Relaxed structures: Fm-3m LiF(100) on P213 ZrOS(110)

6 cells of LiF(100) on 1 of ZrOS(110), with [011] along [001]; the film is strained by +1.8% and −4.1% in the plane and +0.9% along its normal. The learned potential PET-MAD placed the film on the substrate, for up to three pairs of terminations. DFT then relaxed up to 6 Å on each side of the interface, with the rest of the substrate held and the rest of the film rigid, and the same atoms of each slab alone.

The interface (54 F, 54 Li, 20 O, 20 S and 20 Zr atoms), relaxed in r2SCAN+rVV10:
168
Lattice="5.708 0 0 0 8.0724 0 0 0 51.2" pbc="T T F"
S 5.125 6.307 6.769
S 0.274 2.587 7.262
O 2.346 5.165 7.54
Zr 4.727 0.52 7.788
O 3.213 1.991 8.08
Zr 3.85 4.045 8.1
Zr 1.07 5.971 8.812
O 0.639 8.054 8.809
Zr 1.822 1.511 9.515
O 5.167 4.804 9.477
S 3.314 7.425 9.566
S 2.386 4.021 10.209
S 5.21 2.026 10.816
O 2.308 1.268 11.531
Zr 4.704 4.633 11.523
S 0.479 6.715 11.526
Zr 3.876 0 12.099
O 3.394 6.054 12.291
O 0.54 4.036 12.781
Zr 1.022 2.018 12.973
O 5.168 0.764 13.545
S 3.327 3.367 13.545
Zr 1.832 5.482 13.545
S 2.381 0 14.214
S 5.235 6.054 14.894
Zr 4.686 0.572 15.563
S 0.473 2.687 15.563
O 2.314 5.291 15.563
Zr 3.876 4.036 16.135
O 3.394 2.018 16.327
O 0.54 0 16.817
Zr 1.022 6.054 17.009
Zr 1.832 1.446 17.581
O 5.168 4.8 17.581
S 3.327 7.404 17.581
S 2.381 4.036 18.25
S 5.235 2.018 18.931
O 2.314 1.254 19.599
Zr 4.686 4.609 19.599
S 0.473 6.723 19.599
Zr 3.876 0 20.172
O 3.394 6.054 20.363
O 0.54 4.036 20.854
Zr 1.024 2.024 21.025
O 5.167 0.755 21.601
S 3.334 3.373 21.619
Zr 1.842 5.474 21.632
S 2.364 0.011 22.305
S 5.25 6.067 22.962
Zr 4.689 0.525 23.615
S 0.497 2.654 23.594
O 2.306 5.301 23.644
Zr 3.934 4.104 24.264
O 3.515 2.026 24.393
O 0.407 0.009 25.041
Zr 1.003 6.015 25.12
Zr 1.856 1.448 25.422
O 5.173 4.847 25.664
S 3.25 7.449 25.665
S 2.286 3.882 26.178
F 0.842 6.477 27.424
F 1.289 1.228 27.498
Li 5.136 4.957 27.704
Li 5.068 7.665 27.842
Li 2.545 7.756 28.106
F 3.97 1.08 28.327
Li 2.488 2.534 28.421
Li 2.446 5.007 28.376
F 3.823 6.36 28.386
Li 5.252 2.486 28.502
F 3.908 3.742 28.58
F 0.901 3.779 28.579
F 2.354 7.774 30.214
Li 3.866 1.005 30.303
Li 3.891 6.403 30.289
F 5.328 7.767 30.331
F 2.404 2.349 30.385
F 5.305 2.336 30.444
Li 0.951 3.78 30.43
Li 3.888 3.783 30.442
F 2.391 5.119 30.418
Li 0.999 1.019 30.539
Li 0.956 6.415 30.512
F 5.282 5.114 30.555
F 1.004 1.027 32.437
F 3.842 1.028 32.4
Li 2.429 2.392 32.408
Li 5.268 2.388 32.422
F 1.002 3.727 32.443
F 3.84 3.727 32.434
Li 2.425 5.085 32.417
Li 5.266 5.086 32.444
F 1.006 6.45 32.448
F 3.834 6.446 32.428
Li 2.44 7.765 32.447
Li 5.254 7.764 32.431
Li 0.994 1.045 34.435
Li 3.848 1.045 34.435
F 2.421 2.39 34.435
F 5.275 2.39 34.435
Li 0.994 3.736 34.435
Li 3.848 3.736 34.435
F 2.421 5.081 34.435
F 5.275 5.081 34.435
Li 0.994 6.427 34.435
Li 3.848 6.427 34.435
F 2.421 7.772 34.435
F 5.275 7.772 34.435
F 0.994 1.045 36.436
F 3.848 1.045 36.436
Li 2.421 2.39 36.436
Li 5.275 2.39 36.436
F 0.994 3.736 36.436
F 3.848 3.736 36.436
Li 2.421 5.081 36.436
Li 5.275 5.081 36.436
F 0.994 6.427 36.436
F 3.848 6.427 36.436
Li 2.421 7.772 36.436
Li 5.275 7.772 36.436
Li 0.994 1.045 38.437
Li 3.848 1.045 38.437
F 2.421 2.39 38.437
F 5.275 2.39 38.437
Li 0.994 3.736 38.437
Li 3.848 3.736 38.437
F 2.421 5.081 38.437
F 5.275 5.081 38.437
Li 0.994 6.427 38.437
Li 3.848 6.427 38.437
F 2.421 7.772 38.437
F 5.275 7.772 38.437
F 0.994 1.045 40.438
F 3.848 1.045 40.438
Li 2.421 2.39 40.438
Li 5.275 2.39 40.438
F 0.994 3.736 40.438
F 3.848 3.736 40.438
Li 2.421 5.081 40.438
Li 5.275 5.081 40.438
F 0.994 6.427 40.438
F 3.848 6.427 40.438
Li 2.421 7.772 40.438
Li 5.275 7.772 40.438
Li 0.997 1.046 42.448
Li 3.852 1.046 42.448
F 2.424 2.39 42.441
F 5.277 2.39 42.441
Li 0.997 3.737 42.448
Li 3.852 3.737 42.448
F 2.424 5.081 42.441
F 5.277 5.081 42.441
Li 0.997 6.428 42.448
Li 3.852 6.428 42.448
F 2.424 7.772 42.441
F 5.277 7.772 42.441
Li 2.422 2.388 44.395
Li 5.277 2.388 44.395
Li 2.422 5.078 44.395
Li 5.277 5.078 44.395
Li 2.422 7.769 44.395
Li 5.277 7.769 44.395
F 0.999 1.045 44.477
F 3.853 1.045 44.477
F 0.999 3.736 44.477
F 3.853 3.736 44.477
F 0.999 6.427 44.477
F 3.853 6.427 44.477

The strained slab of Fm-3m LiF(100) alone (54 F and 54 Li atoms), relaxed in r2SCAN+rVV10:
108
Lattice="5.708 0 0 0 8.0724 0 0 0 30.24" pbc="T T F"
F 0.997 1.052 7.092
F 3.851 1.052 7.092
F 0.997 3.743 7.092
F 3.851 3.743 7.092
F 0.997 6.434 7.092
F 3.851 6.434 7.092
Li 2.423 2.397 7.151
Li 5.277 2.397 7.151
Li 2.423 5.087 7.151
Li 5.277 5.087 7.151
Li 2.423 7.778 7.151
Li 5.277 7.778 7.151
Li 0.996 1.052 9.106
Li 3.85 1.052 9.106
F 2.424 2.398 9.119
F 5.278 2.398 9.119
Li 0.996 3.743 9.106
Li 3.85 3.743 9.106
F 2.424 5.089 9.119
F 5.278 5.089 9.119
Li 0.996 6.434 9.106
Li 3.85 6.434 9.106
F 2.424 7.78 9.119
F 5.278 7.78 9.119
F 0.996 1.053 11.116
F 3.85 1.054 11.116
Li 2.422 2.399 11.117
Li 5.276 2.399 11.117
F 0.996 3.744 11.116
F 3.85 3.744 11.116
Li 2.422 5.089 11.117
Li 5.276 5.089 11.117
F 0.996 6.435 11.116
F 3.85 6.435 11.116
Li 2.422 7.78 11.117
Li 5.276 7.78 11.117
Li 0.995 1.054 13.12
Li 3.849 1.054 13.12
F 2.422 2.4 13.12
F 5.276 2.4 13.12
Li 0.995 3.745 13.12
Li 3.849 3.745 13.12
F 2.422 5.09 13.12
F 5.276 5.09 13.12
Li 0.995 6.436 13.12
Li 3.849 6.436 13.12
F 2.422 7.781 13.12
F 5.276 7.781 13.12
F 0.995 1.054 15.121
F 3.849 1.054 15.121
Li 2.422 2.4 15.121
Li 5.276 2.4 15.121
F 0.995 3.745 15.121
F 3.849 3.745 15.121
Li 2.422 5.09 15.121
Li 5.276 5.09 15.121
F 0.995 6.436 15.121
F 3.849 6.436 15.121
Li 2.422 7.781 15.121
Li 5.276 7.781 15.121
Li 0.995 1.054 17.122
Li 3.849 1.054 17.122
F 2.422 2.4 17.122
F 5.276 2.4 17.122
Li 0.995 3.745 17.122
Li 3.849 3.745 17.122
F 2.422 5.09 17.122
F 5.276 5.09 17.122
Li 0.995 6.436 17.122
Li 3.849 6.436 17.122
F 2.422 7.781 17.122
F 5.276 7.781 17.122
F 0.995 1.054 19.123
F 3.849 1.054 19.123
Li 2.422 2.4 19.123
Li 5.276 2.4 19.123
F 0.995 3.745 19.123
F 3.849 3.745 19.123
Li 2.422 5.09 19.123
Li 5.276 5.09 19.123
F 0.995 6.436 19.123
F 3.849 6.436 19.123
Li 2.422 7.781 19.123
Li 5.276 7.781 19.123
Li 0.998 1.055 21.134
Li 3.852 1.055 21.134
F 2.424 2.399 21.126
F 5.278 2.399 21.126
Li 0.998 3.746 21.134
Li 3.852 3.746 21.134
F 2.424 5.09 21.126
F 5.278 5.09 21.126
Li 0.998 6.437 21.134
Li 3.852 6.437 21.134
F 2.424 7.781 21.126
F 5.278 7.781 21.126
Li 2.423 2.397 23.08
Li 5.277 2.397 23.08
Li 2.423 5.088 23.08
Li 5.277 5.088 23.08
Li 2.423 7.778 23.08
Li 5.277 7.778 23.08
F 1 1.054 23.163
F 3.854 1.054 23.163
F 1 3.745 23.163
F 3.854 3.745 23.163
F 1 6.436 23.163
F 3.854 6.436 23.163
